Relaxed crystal structures

YbCu2 (P63/mmc), relaxed in r2SCAN:
{"group": "P6_3/mmc", "cell": {"a": 5.173, "c": 8.415}, "sites": [["Yb", "4f", "1/3", "2/3", 0.0591], ["Cu", "2a", 0, 0, 0], ["Cu", "6h", 0.8349, 0.6698, 0.25]]}

Ca4Cu8H (Pm), no spin, relaxed in r2SCAN:
{"group": "Pm", "cell": {"a": 7.061, "b": 4.343, "c": 7.188, "beta": 90.15}, "sites": [["Ca", "1a", 0, 0, 0], ["Ca", "1a", 0.4989, 0, 0.1095], ["Ca", "1b", 0.4998, 0.5, 0.5022], ["Ca", "1b", 0.994, 0.5, 0.6063], ["Cu", "1a", 0.1735, 0, 0.3883], ["Cu", "1a", 0.3121, 0, 0.7206], ["Cu", "1a", 0.6656, 0, 0.7225], ["Cu", "1a", 0.8047, 0, 0.3956], ["Cu", "1b", 0.185, 0.5, 0.2137], ["Cu", "1b", 0.3251, 0.5, 0.8927], ["Cu", "1b", 0.6861, 0.5, 0.8945], ["Cu", "1b", 0.8186, 0.5, 0.2203], ["H", "1a", 0.1001, 0, 0.623]]}

ScCu2 (I4/mmm), relaxed in r2SCAN:
{"group": "I4/mmm", "cell": {"a": 3.269, "c": 8.327}, "sites": [["Sc", "2a", 0, 0, 0], ["Cu", "4e", 0, 0, 0.3253]]}

LuCu2 (I4/mmm), relaxed in r2SCAN:
{"group": "I4/mmm", "cell": {"a": 3.353, "c": 8.68}, "sites": [["Lu", "2a", 0, 0, 0], ["Cu", "4e", 0, 0, 0.3194]]}

ZrCu2 (I4/mmm), relaxed in r2SCAN:
{"group": "I4/mmm", "cell": {"a": 3.285, "c": 8.48}, "sites": [["Zr", "2a", 0, 0, 0], ["Cu", "4e", 0, 0, 0.3191]]}

YCu2 (P6/mmm), relaxed in PBE:
{"group": "P6/mmm", "cell": {"a": 4.243, "c": 3.572}, "sites": [["Y", "1a", 0, 0, 0], ["Cu", "2d", "1/3", "2/3", 0.5]]}

GdCu2 (P6/mmm), relaxed in r2SCAN:
{"group": "P6/mmm", "cell": {"a": 4.223, "c": 3.598}, "sites": [["Gd", "1a", 0, 0, 0], ["Cu", "2d", "1/3", "2/3", 0.5]]}
